Relaxed surfaces of SrNiAl4Si2 (R-3m)

Miller indices refer to the conventional cell with roughly a = 4.2 Å, c = 31.8 Å. A slab's termination, or an adsorbate's site, needn't be the most stable one. Unless it was free, the lattice is the bulk crystal's, which may come from another functional.

A (0001) slab (8 Al, 2 Ni, 4 Si and 2 Sr atoms), relaxed in r2SCAN:
16
Lattice="4.0953 0 0 0 7.0932 0 0 0 26.1722" pbc="T T F"
Sr 0 7.062 7.991
Si 0 2.38 9.773
Si 2.048 5.842 9.774
Al 2.048 1.163 10.652
Al 0 4.705 10.667
Al 0 2.357 12.31
Al 2.048 5.91 12.331
Ni 2.048 1.182 13.086
Ni 0 4.729 13.086
Al 2.048 3.548 13.841
Al 0 0.007 13.862
Al 2.048 1.202 15.52
Al 0 4.753 15.505
Si 2.048 3.616 16.398
Si 0 7.078 16.399
Sr 0 2.396 18.181

A (0001) slab (4 Al, 1 Ni, 2 Si and 1 Sr atoms), relaxed in r2SCAN with the first 4 atoms held:
8
Lattice="4.0953 0 0 -2.0476 3.5466 0 0 0 24.0741" pbc="T T F"
Al 0 0 10.241
Ni 0 2.364 10.988
Al 2.048 1.182 11.735
Al 0 2.364 13.413
Si 0 0 7.742
Al 0 2.364 8.5
Si 2.048 1.182 14.298
Sr 0 0 16.285

A (10-14) slab (16 Al, 4 Ni, 8 Si and 4 Sr atoms), relaxed in r2SCAN:
32
Lattice="4.0953 0 0 0 11.7645 0 0 0 27.0919" pbc="T T F"
Al 0 2.114 8.081
Si 2.048 3.444 8.282
Al 2.048 10.579 8.283
Sr 0 5.813 8.464
Si 2.048 8.211 8.736
Ni 0 11.711 8.933
Al 2.048 1.118 9.6
Al 0 9.377 9.738
Al 2.048 3.624 10.873
Al 0 0.207 11.308
Si 0 4.911 11.55
Sr 2.048 7.307 11.816
Ni 2.048 1.413 12.001
Si 0 9.651 12.275
Al 0 2.618 12.667
Al 2.048 10.923 13.01
Al 0 5.119 14.082
Al 2.048 1.658 14.425
Si 2.048 6.39 14.816
Ni 0 2.864 15.091
Sr 0 8.735 15.276
Si 2.048 11.131 15.542
Al 2.048 4.07 15.784
Al 0 0.653 16.219
Al 2.048 6.664 17.354
Al 0 3.159 17.492
Ni 2.048 4.33 18.159
Si 0 7.83 18.355
Sr 2.048 10.228 18.628
Si 0 0.833 18.81
Al 0 5.462 18.809
Al 2.048 2.162 19.011

A (10-17) slab (32 Al, 8 Ni, 16 Si and 8 Sr atoms), relaxed in r2SCAN:
64
Lattice="8.1905 0 0 -2.0476 13.5839 0 0 0 26.7921" pbc="T T F"
Sr 0 5.177 7.672
Al 4.098 1.691 7.999
Si 2.091 3.09 8.01
Si 6.097 3.095 8.011
Al -0.005 1.758 8.067
Al -0.006 12.379 9.037
Al 4.101 12.385 9.022
Ni 2.047 13.546 9.496
Ni 6.144 13.553 9.501
Al 2.051 1.296 9.885
Al 6.139 1.298 9.892
Si 0.001 10.226 10.135
Si 4.094 10.247 10.141
Al 2.053 4.031 10.425
Al 6.137 4.023 10.432
Sr 2.073 7.828 10.419
Sr 6.118 7.828 10.422
Si -0.001 5.489 10.686
Si 4.096 5.459 10.675
Al 2.046 11.547 10.899
Al 6.144 11.546 10.891
Al 0.005 0.804 11.74
Al 4.091 0.806 11.742
Ni 2.045 2.193 12.121
Ni 6.147 2.187 12.134
Al 0.004 3.511 12.378
Al 4.092 3.53 12.365
Al -0.001 6.245 13.127
Al 4.095 6.227 13.121
Si 2.041 12.405 13.283
Si 6.15 12.402 13.28
Sr 0 10.026 13.395
Sr 4.095 10.04 13.397
Si 2.055 7.661 13.509
Si 6.135 7.664 13.512
Al 6.144 0.237 13.666
Al 2.047 0.255 13.671
Al 2.051 2.952 14.427
Al 6.139 2.971 14.414
Ni -0.004 4.295 14.658
Ni 4.098 4.289 14.671
Al 2.052 5.676 15.05
Al 6.138 5.678 15.052
Al 2.049 8.519 15.893
Al 6.142 8.52 15.901
Si 2.047 1.023 16.117
Si 6.144 0.993 16.106
Al 0.006 2.458 16.36
Al 4.09 2.451 16.367
Sr 2.023 12.237 16.374
Sr 6.167 12.238 16.371
Si 0.001 9.819 16.652
Si 4.094 9.84 16.658
Al 0.004 5.184 16.9
Al 4.092 5.185 16.907
Ni 2.048 6.519 17.296
Ni 6.142 6.513 17.291
Al -0.006 7.681 17.77
Al 4.101 7.687 17.755
Al 6.147 4.724 18.725
Si 0.046 3.387 18.781
Si 4.052 3.392 18.782
Al 2.045 4.791 18.793
Sr 6.143 1.305 19.12

A (01-12) slab (12 Al, 3 Ni, 6 Si and 3 Sr atoms), relaxed in r2SCAN with the first 10 atoms held:
24
Lattice="4.0953 0 0 0 11.0287 0 0 0 25.5027" pbc="T T F"
Al 0 10.744 10.874
Si 2.048 6.55 11.164
Si 0 2.198 11.419
Al 2.048 9.032 11.709
Al 0 7.139 12.504
Sr 2.048 3.994 13.024
Ni 0 9.508 13.024
Al 0 0.848 13.544
Al 2.048 9.984 14.339
Si 0 5.79 14.628
Si 2.048 2.145 7.764
Al 0 0.777 7.934
Si 0 9.429 8.552
Al 2.048 7.999 9.149
Sr 0 4.46 9.195
Ni 2.048 10.326 9.47
Al 2.048 1.63 10.17
Si 2.048 1.512 14.919
Al 0 8.267 15.086
Al 2.048 6.529 15.917
Sr 0 3.144 16.524
Ni 2.048 8.824 16.453
Al 2.048 0.139 16.971
Al 0 9.536 17.36
